Relaxed structures from a DFT study of MoF2 adsorbed on Mo(111)

They can include metastable forms and reference structures, such as a clean host or a free molecule. Learned potentials proposed many of the starting structures, and made any amorphous part.

A slab (F2Mo85), relaxed in rev-vdW-DF2 with the first 42 atoms held:
87
Lattice="11.7814 0 0 -5.8907 10.203 0 0 0 25" pbc="T T F"
Mo 9.257 0.486 6
Mo 1.683 1.943 6
Mo 5.891 3.401 6
Mo -1.683 4.859 6
Mo 2.525 6.316 6
Mo 6.732 7.774 6
Mo -0.841 9.231 6
Mo 6.732 0.972 6.909
Mo -0.841 2.429 6.909
Mo 3.366 3.887 6.909
Mo 7.574 5.344 6.909
Mo 0 6.802 6.909
Mo 4.208 8.26 6.909
Mo -3.366 9.717 6.909
Mo 0 0 7.818
Mo 4.208 1.458 7.818
Mo 8.415 2.915 7.818
Mo 0.842 4.373 7.818
Mo 5.049 5.83 7.818
Mo -2.525 7.288 7.818
Mo 1.683 8.745 7.818
Mo 9.257 0.486 8.727
Mo 1.683 1.943 8.727
Mo 5.891 3.401 8.727
Mo -1.683 4.859 8.727
Mo 2.525 6.316 8.727
Mo 6.732 7.774 8.727
Mo -0.841 9.231 8.727
Mo 6.732 0.972 9.636
Mo -0.841 2.429 9.636
Mo 3.366 3.887 9.636
Mo 7.574 5.344 9.636
Mo 0 6.802 9.636
Mo 4.208 8.26 9.636
Mo -3.366 9.717 9.636
Mo 0 0 10.545
Mo 4.208 1.458 10.545
Mo 8.415 2.915 10.545
Mo 0.842 4.373 10.545
Mo 5.049 5.83 10.545
Mo -2.525 7.288 10.545
Mo 1.683 8.745 10.545
Mo 6.728 7.783 11.431
Mo 9.263 0.486 11.471
Mo 1.682 1.941 11.471
Mo 5.892 3.401 11.465
Mo -1.681 4.856 11.471
Mo 2.516 6.318 11.465
Mo -0.839 9.234 11.461
Mo 6.73 0.97 12.402
Mo -0.841 2.427 12.411
Mo 3.36 3.883 12.397
Mo 7.578 5.337 12.392
Mo 0.002 6.798 12.398
Mo 4.201 8.251 12.39
Mo -3.361 9.712 12.392
Mo 4.2 1.454 13.292
Mo 8.402 2.92 13.293
Mo 0.841 4.376 13.299
Mo 5.04 5.829 13.263
Mo -2.524 7.289 13.268
Mo 1.682 8.75 13.297
Mo 5.894 10.181 13.317
Mo 6.738 7.743 14.174
Mo 9.261 0.508 14.277
Mo 1.664 1.951 14.28
Mo 5.855 3.426 14.271
Mo -1.684 4.876 14.281
Mo 2.534 6.301 14.276
Mo -0.847 9.204 14.268
Mo 6.718 0.978 15.013
Mo -0.853 2.446 15.029
Mo 3.365 3.895 15.032
Mo 7.569 5.33 15.04
Mo -0.009 6.807 15.031
Mo 4.173 8.248 15.043
Mo -3.338 9.72 15.042
Mo 8.392 2.917 15.748
Mo 0.834 4.379 15.747
Mo 4.196 1.452 15.752
Mo 1.684 8.767 15.754
Mo 5.917 10.102 15.815
Mo 5.025 5.839 15.9
Mo -2.522 7.303 15.899
Mo 6.741 7.733 16.64
F 5.564 6.413 17.837
F -3.302 7.41 17.837

A slab (F2Mo85), relaxed in rev-vdW-DF2 with the first 42 atoms held:
87
Lattice="11.7814 0 0 -5.8907 10.203 0 0 0 25" pbc="T T F"
Mo 9.257 0.486 6
Mo 1.683 1.943 6
Mo 5.891 3.401 6
Mo -1.683 4.859 6
Mo 2.525 6.316 6
Mo 6.732 7.774 6
Mo -0.841 9.231 6
Mo 6.732 0.972 6.909
Mo -0.841 2.429 6.909
Mo 3.366 3.887 6.909
Mo 7.574 5.344 6.909
Mo 0 6.802 6.909
Mo 4.208 8.26 6.909
Mo -3.366 9.717 6.909
Mo 0 0 7.818
Mo 4.208 1.458 7.818
Mo 8.415 2.915 7.818
Mo 0.842 4.373 7.818
Mo 5.049 5.83 7.818
Mo -2.525 7.288 7.818
Mo 1.683 8.745 7.818
Mo 9.257 0.486 8.727
Mo 1.683 1.943 8.727
Mo 5.891 3.401 8.727
Mo -1.683 4.859 8.727
Mo 2.525 6.316 8.727
Mo 6.732 7.774 8.727
Mo -0.841 9.231 8.727
Mo 6.732 0.972 9.636
Mo -0.841 2.429 9.636
Mo 3.366 3.887 9.636
Mo 7.574 5.344 9.636
Mo 0 6.802 9.636
Mo 4.208 8.26 9.636
Mo -3.366 9.717 9.636
Mo 0 0 10.545
Mo 4.208 1.458 10.545
Mo 8.415 2.915 10.545
Mo 0.842 4.373 10.545
Mo 5.049 5.83 10.545
Mo -2.525 7.288 10.545
Mo 1.683 8.745 10.545
Mo 2.52 6.326 11.431
Mo 9.256 0.484 11.471
Mo 1.685 1.943 11.465
Mo 5.893 3.398 11.471
Mo -1.692 4.86 11.465
Mo 6.735 7.776 11.461
Mo -0.835 9.232 11.471
Mo 6.732 0.969 12.412
Mo -0.848 2.426 12.398
Mo 3.371 3.879 12.393
Mo 7.575 5.341 12.398
Mo -0.007 6.793 12.39
Mo 4.212 8.255 12.392
Mo -3.369 9.716 12.403
Mo 4.195 1.462 13.293
Mo 8.415 2.918 13.299
Mo 0.833 4.371 13.264
Mo 5.05 5.831 13.268
Mo -2.525 7.292 13.296
Mo 1.686 8.723 13.317
Mo 5.883 10.199 13.292
Mo 2.53 6.284 14.175
Mo 9.238 0.493 14.28
Mo 1.648 1.968 14.271
Mo 5.889 3.418 14.281
Mo -1.675 4.843 14.276
Mo 6.727 7.746 14.268
Mo -0.838 9.253 14.278
Mo 6.721 0.989 15.03
Mo -0.843 2.437 15.032
Mo 3.362 3.871 15.041
Mo 7.565 5.349 15.03
Mo -0.034 6.791 15.043
Mo 4.235 8.262 15.042
Mo -3.38 9.724 15.013
Mo 4.184 1.458 15.748
Mo 8.408 2.921 15.748
Mo -2.524 7.308 15.754
Mo 1.708 8.646 15.812
Mo 5.879 10.197 15.752
Mo 0.815 4.383 15.9
Mo 5.052 5.848 15.899
Mo 2.534 6.272 16.642
F 1.351 4.959 17.84
F 4.271 5.952 17.839
